Relaxed surfaces of TiTaN (P3m1)

Miller indices refer to the conventional cell with roughly a = 3.0 Å, c = 4.8 Å. A slab's termination, or an adsorbate's site, needn't be the most stable one. Unless it was free, the lattice is the bulk crystal's, which may come from another functional.

A (01-11) slab (4 N, 4 Ta and 4 Ti atoms), relaxed in RPBE with the first 6 atoms held:
12
Lattice="3.0591 0 0 -1.5295 5.5477 0 0 0 22.2592" pbc="T T F"
N 0 4.064 6.239
Ta 1.53 2.577 6.32
Ti 1.53 5.463 6.595
Ta 0 3.802 8.528
N 1.53 5.361 8.685
Ti 1.53 1.26 8.904
Ta 1.53 5.052 10.843
N 1.53 1.074 11.011
Ti 0 2.533 11.205
Ta 1.53 0.914 13.116
Ti 1.53 3.783 13.431
N 0 2.381 13.49

A (01-11) slab with O added as an adsorbate (12 N, 1 O, 12 Ta and 12 Ti atoms), relaxed in RPBE with the first 18 atoms held:
37
Lattice="-4.5886 5.5477 0 -4.5886 -5.5477 0 0 0 22.2592" pbc="T T F"
N -4.589 -3.163 6.253
Ti -6.118 -1.761 6.316
Ti -3.059 -1.761 6.316
N -6.118 2.384 6.253
N -3.059 2.384 6.253
Ti -4.589 3.786 6.316
Ta -7.648 0.916 6.63
Ta -4.589 0.916 6.63
Ta -1.53 0.916 6.63
Ti -4.589 -3.022 8.528
Ti -6.118 2.525 8.528
Ti -3.059 2.525 8.528
N -7.648 1.079 8.746
N -4.589 1.079 8.746
N -1.53 1.079 8.746
Ta -6.118 -0.481 8.904
Ta -3.059 -0.481 8.904
Ta -4.589 5.067 8.904
Ti -7.648 1.27 10.83
Ti -4.586 1.274 10.862
Ti -1.532 1.274 10.862
N -6.119 -0.187 11.055
N -3.059 -0.19 11.076
N -4.587 5.361 11.055
Ta -7.648 -1.76 11.22
Ta -4.589 -1.741 11.2
Ta -1.529 -1.741 11.2
Ti -6.126 -0.062 13.11
Ti -4.58 5.486 13.11
Ti -3.059 -0.043 13.182
Ta -3.059 -2.963 13.412
Ta -6.127 -2.962 13.476
N -4.587 -1.474 13.483
N -1.531 -1.474 13.482
N -7.647 -1.409 13.451
Ta -4.579 2.586 13.476
O -3.058 1.513 14.421

A (01-11) slab with O added as an adsorbate (12 N, 1 O, 12 Ta and 12 Ti atoms), relaxed in RPBE with the first 18 atoms held:
37
Lattice="-4.5886 5.5477 0 -4.5886 -5.5477 0 0 0 22.2592" pbc="T T F"
N -7.648 -1.484 6.239
N -4.589 -1.484 6.239
N -1.53 -1.484 6.239
Ta -6.118 -2.971 6.32
Ta -3.059 -2.971 6.32
Ta -4.589 2.577 6.32
Ti -6.118 -0.085 6.595
Ti -3.059 -0.085 6.595
Ti -4.589 5.463 6.595
Ta -7.648 -1.746 8.528
Ta -4.589 -1.746 8.528
Ta -1.53 -1.746 8.528
N -6.118 -0.186 8.685
N -3.059 -0.186 8.685
N -4.589 5.361 8.685
Ti -7.648 1.26 8.904
Ti -4.589 1.26 8.904
Ti -1.53 1.26 8.904
Ta -3.059 -0.498 10.824
Ta -6.129 -0.492 10.856
Ta -4.578 5.056 10.856
N -7.648 1.101 11.037
N -4.591 1.076 10.988
N -1.528 1.076 10.987
Ti -4.591 -3.009 11.207
Ti -6.117 2.539 11.207
Ti -3.06 2.536 11.207
Ta -4.586 0.879 13.066
Ta -1.534 0.879 13.066
Ta -7.648 0.824 13.189
Ti -3.06 -1.784 13.433
N -3.06 2.275 13.427
N -4.575 -3.196 13.463
Ti -6.164 -1.78 13.506
N -6.134 2.352 13.463
Ti -4.544 3.768 13.506
O -7.649 -0.708 14.44
